Relaxed structures from a DFT study of interstitial H in amorphous In-Ga-Zn oxide (In:Ga:Zn = 2:1:1)

They can include metastable forms and reference structures, such as a clean host or a free molecule. Learned potentials proposed many of the starting structures, and made any amorphous part.

A periodic cell (Ga18HIn36O99Zn18, charge -1), relaxed in r2SCAN:
172
Lattice="13.1053 0 0 0 13.1053 0 0 0 13.1053" pbc="T T T"
O 4.95 11.424 0.034
O 2.187 2.061 0.192
O 2.213 5.403 0.241
O 10.564 6.81 0.374
In 2.869 11.067 0.396
Zn 11.834 11.656 0.397
O 12.398 0.94 0.535
O 8.95 4.413 0.476
In 11.099 4.709 0.524
O 6.509 0.549 0.556
Ga 1.094 0.615 0.608
In 8.538 13.035 0.714
In 4.277 5.627 0.925
In 7.955 6.328 0.911
Ga 9.04 9.825 0.893
In 5.751 2.441 1.056
O 7.808 8.423 1.091
O 1.911 9.333 1.156
In 1.013 6.832 1.29
O 10.332 12.346 1.537
O 4.994 8.781 1.581
O 12.566 5.531 1.828
O 6.165 5.771 1.928
In 10.98 1.316 2.012
O 12.69 11.21 2.034
In 5.471 12.201 2
O 8.908 1.505 2.166
In 2.635 2.543 2.221
O 4.424 1.287 2.267
Ga 0.496 9.711 2.283
O 1.648 0.304 2.363
O 10.923 3.428 2.362
O 12.76 8.12 2.414
O 3.614 11.202 2.418
O 2.761 6.954 2.489
In 10.74 7.6 2.504
O 9.93 9.58 2.51
O 7.112 10.901 2.458
O 6.903 3.085 2.61
In 8.88 3.825 2.621
O 3.877 4.21 2.582
O 0.619 2.826 2.777
O 9.216 6.059 2.764
In 3.319 8.964 2.826
In 6.634 8.887 2.869
In 10.974 11.329 3.301
In 12.581 4.326 3.501
O 6.319 0.104 3.706
Zn 7.626 1.463 3.668
Zn 2.357 11.988 3.681
O 11.672 0.464 3.778
In 5.858 4.496 3.763
Zn 3.063 5.57 3.765
O 1.554 9.844 3.874
In 0.549 1.103 4.036
Zn 7.689 11.737 4.146
Ga 4.648 1.194 4.17
O 4.758 9.069 4.34
O 2.727 2.027 4.381
O 6.961 7.618 4.459
O 7.881 4.53 4.702
O 10.354 7.82 4.685
O 9.501 11.892 4.679
O 4.678 5.793 4.822
O 3.968 12.68 4.842
In 8.651 6.501 4.874
O 8.863 1.85 5.041
O 5.46 2.624 5.027
O 1.68 4.997 5.011
O 12.012 10.419 5.013
O 11.505 4.985 5.08
Zn 10.211 0.537 5.175
O 1.209 12.582 5.231
Ga 5.141 7.5 5.342
Ga 0.408 9.312 5.258
Zn 4.766 10.83 5.325
O 0.344 7.471 5.54
O 6.67 10.743 5.467
O 0.199 2.633 5.611
Ga 1.996 3.231 5.588
Zn 10.413 9.551 5.725
O 3.122 7.681 6.097
H 12.359 1.3 6.28
Ga 1.797 6.434 6.25
In 11.515 6.819 6.252
In 8.175 3.23 6.416
O 11.685 0.64 6.579
In 2.908 12.836 6.69
In 11.93 3.774 6.754
Zn 4.902 2.562 6.912
O 9.494 6.306 6.867
O 0.824 10.101 6.9
O 3.614 10.872 6.851
In 12.995 12.026 6.854
O 5.774 7.303 7.029
Ga 7.438 10.537 7.046
O 2.935 2.944 7.075
O 9.272 10.247 7.105
O 10.051 3.162 7.364
O 11.235 8.598 7.374
In 2.612 9.149 7.486
O 6.835 2.084 7.626
O 1.226 0.345 7.821
O 4.415 0.678 7.842
O 12.275 5.573 7.801
O 2.042 5.401 7.887
Zn 5.787 5.659 7.918
Zn 6.278 0.295 7.984
O 7.511 4.659 7.988
O 7.499 12.053 8.121
Zn 10.48 1.466 8.196
O 0.995 7.856 8.33
In 9.841 12.057 8.334
O 4.932 4 8.422
Ga 8.978 5.641 8.511
Zn 5.45 8.427 8.538
O 7.028 9.469 8.472
O 12.534 2.802 8.588
Ga 3.064 3.971 8.686
In 9.571 8.758 8.733
O 12.174 11.38 8.702
In 12.662 9.295 8.8
Ga 0.623 6.15 8.854
Ga 0.8 1.661 9.042
Zn 6.653 3.261 9.207
O 3.805 9.167 9.163
O 8.356 7.217 9.341
Zn 3.49 0.612 9.585
O 2.384 2.434 9.676
O 5.539 6.726 9.743
O 9.3 10.604 9.866
O 2.509 12.041 9.905
O 9.764 4.94 10.023
O 10.257 1.864 10.076
In 11.568 3.997 10.063
O 11.209 8.345 10.082
In 7.219 10.892 10.067
Ga 3.664 10.666 10.19
O 5.265 11.547 10.29
O 0.087 5.34 10.392
O 0.168 0.898 10.582
O 3.283 4.694 10.55
O 0.694 9.834 10.565
In 0.455 11.926 10.627
O 2.372 7.126 10.664
Ga 7.092 7.308 10.691
O 7.524 13.067 10.744
Ga 4.058 6.398 10.819
Ga 8.61 1.462 10.921
O 7.525 2.949 10.859
O 4.452 1.29 11.122
O 6.692 9.05 11.22
Ga 1.712 8.616 11.475
Zn 8.507 4.482 11.565
Zn 1.471 5.579 11.638
Zn 10.017 11.019 11.579
In 11.526 1.262 11.733
In 3.294 2.903 11.729
O 11.624 12.114 11.659
O 3.272 9.704 11.834
In 5.701 12.953 11.813
O 7.596 6.146 11.959
O 11.655 3.457 12.078
In 11.49 8.026 12.07
O 4.694 6.982 12.44
O 9.527 1.168 12.5
O 0.419 7.689 12.504
In 5.288 9.046 12.718
O 1.357 12.19 12.711
O 8.406 11.163 12.846
O 10.656 9.721 12.927
O 4.765 3.739 12.987

A periodic cell (Ga18HIn36O99Zn18, charge -1), relaxed in HSE06:
172
Lattice="13.1053 0 0 0 13.1053 0 0 0 13.1053" pbc="T T T"
O 4.923 11.456 0.048
O 2.183 2.077 0.216
O 2.246 5.419 0.232
O 8.964 4.44 0.449
O 10.607 6.82 0.375
In 2.861 11.077 0.404
Zn 11.799 11.631 0.407
O 12.392 0.997 0.541
In 11.109 4.723 0.502
O 6.516 0.541 0.563
Ga 1.078 0.632 0.624
In 8.55 13.061 0.719
In 4.294 5.576 0.901
In 7.94 6.326 0.886
Ga 9.031 9.821 0.88
In 5.731 2.406 1.073
O 7.82 8.407 1.098
O 1.904 9.352 1.155
In 1.024 6.816 1.284
O 4.985 8.794 1.565
O 10.33 12.373 1.559
O 12.623 5.47 1.767
O 6.169 5.753 1.906
In 10.991 1.321 2.033
O 12.667 11.177 2.03
In 5.475 12.168 2.001
O 8.925 1.533 2.17
In 2.621 2.537 2.248
O 4.403 1.284 2.268
O 10.914 3.442 2.337
Ga 0.482 9.686 2.285
O 1.614 0.316 2.386
O 12.742 8.092 2.38
O 3.606 11.202 2.422
O 2.726 6.974 2.51
In 10.715 7.621 2.496
O 9.925 9.583 2.487
O 7.084 10.867 2.484
O 6.904 3.087 2.586
In 8.872 3.829 2.551
O 3.878 4.2 2.57
O 9.213 6.056 2.737
O 0.625 2.829 2.839
In 6.621 8.861 2.847
In 3.31 8.967 2.812
In 10.963 11.313 3.296
In 12.556 4.333 3.461
O 6.324 0.103 3.672
Zn 7.63 1.477 3.67
Zn 2.345 11.999 3.681
O 11.671 0.484 3.795
In 5.867 4.481 3.752
Zn 3.081 5.574 3.75
O 1.539 9.83 3.867
In 0.541 1.106 4.075
Ga 4.654 1.185 4.156
Zn 7.671 11.715 4.163
O 4.749 9.046 4.321
O 2.732 2.022 4.395
O 6.974 7.615 4.442
O 7.897 4.508 4.683
O 10.343 7.794 4.674
O 9.498 11.86 4.671
O 4.705 5.795 4.791
In 8.652 6.481 4.844
O 3.971 12.683 4.833
O 11.974 10.337 4.943
O 5.459 2.619 5.005
O 1.72 4.994 5.019
O 8.817 1.762 5.103
O 11.564 4.987 5.076
Zn 10.215 0.498 5.197
Ga 0.387 9.311 5.249
Ga 5.157 7.494 5.326
Zn 4.741 10.808 5.312
O 1.207 12.591 5.264
O 6.64 10.748 5.491
Ga 2.002 3.23 5.594
O 0.349 7.474 5.574
O 0.22 2.61 5.667
Zn 10.397 9.536 5.737
O 3.121 7.679 6.119
Ga 1.811 6.425 6.242
In 11.516 6.825 6.244
H 12.372 1.287 6.303
In 8.206 3.224 6.405
O 11.716 0.616 6.603
In 2.93 12.85 6.672
In 11.953 3.783 6.751
O 9.508 6.276 6.827
O 3.568 10.874 6.821
Zn 4.909 2.585 6.901
O 0.792 10.107 6.883
O 5.764 7.312 7.018
In 13.061 12.062 6.955
O 2.957 2.977 7.075
O 9.222 10.198 7.116
Ga 7.392 10.49 7.063
O 10.084 3.142 7.319
O 11.236 8.597 7.399
In 2.575 9.159 7.468
O 6.838 2.104 7.606
O 1.283 0.384 7.846
O 4.416 0.674 7.836
O 12.279 5.58 7.789
O 2.041 5.415 7.895
Zn 5.814 5.671 7.911
Zn 6.288 0.319 7.952
O 7.532 4.667 7.965
O 7.464 12.035 8.11
Zn 10.533 1.474 8.201
In 9.717 12.077 8.283
O 4.94 4.023 8.423
O 0.989 7.886 8.379
Ga 8.99 5.66 8.481
Zn 5.386 8.412 8.533
O 6.944 9.48 8.501
O 12.533 2.813 8.607
Ga 3.075 3.983 8.691
Ga 0.618 6.166 8.839
In 9.604 8.779 8.764
In 12.667 9.31 8.837
O 12.287 11.39 8.78
Ga 0.804 1.679 9.072
O 3.759 9.2 9.141
Zn 6.666 3.277 9.186
O 8.374 7.241 9.315
Zn 3.483 0.609 9.58
O 2.386 2.454 9.687
O 5.55 6.737 9.746
O 9.265 10.62 9.858
O 2.498 12.044 9.936
O 9.783 4.942 9.976
O 10.248 1.815 10.073
In 11.591 4.029 10.059
O 11.214 8.383 10.117
In 7.187 10.883 10.072
Ga 3.649 10.671 10.2
O 5.253 11.537 10.325
O 0.099 5.361 10.383
O 0.161 0.904 10.595
O 3.3 4.685 10.565
O 0.688 9.835 10.625
In 0.446 11.93 10.649
O 2.417 7.137 10.684
Ga 7.108 7.329 10.671
O 7.504 13.063 10.747
O 7.548 2.954 10.83
Ga 4.083 6.378 10.829
Ga 8.603 1.451 10.914
O 4.435 1.273 11.135
O 6.692 9.05 11.248
Zn 8.523 4.492 11.53
Ga 1.726 8.613 11.484
Zn 1.495 5.601 11.625
Zn 10.005 11.04 11.565
In 11.517 1.269 11.737
In 3.295 2.886 11.739
O 11.616 12.132 11.682
O 3.286 9.701 11.848
In 5.692 12.954 11.825
O 7.634 6.169 11.931
O 11.626 3.473 12.052
In 11.523 8.051 12.095
O 4.732 6.948 12.445
O 9.515 1.176 12.493
O 0.438 7.674 12.505
In 5.256 9.016 12.704
O 1.364 12.213 12.735
O 10.642 9.729 12.91
O 8.415 11.186 12.875
O 4.779 3.699 12.986
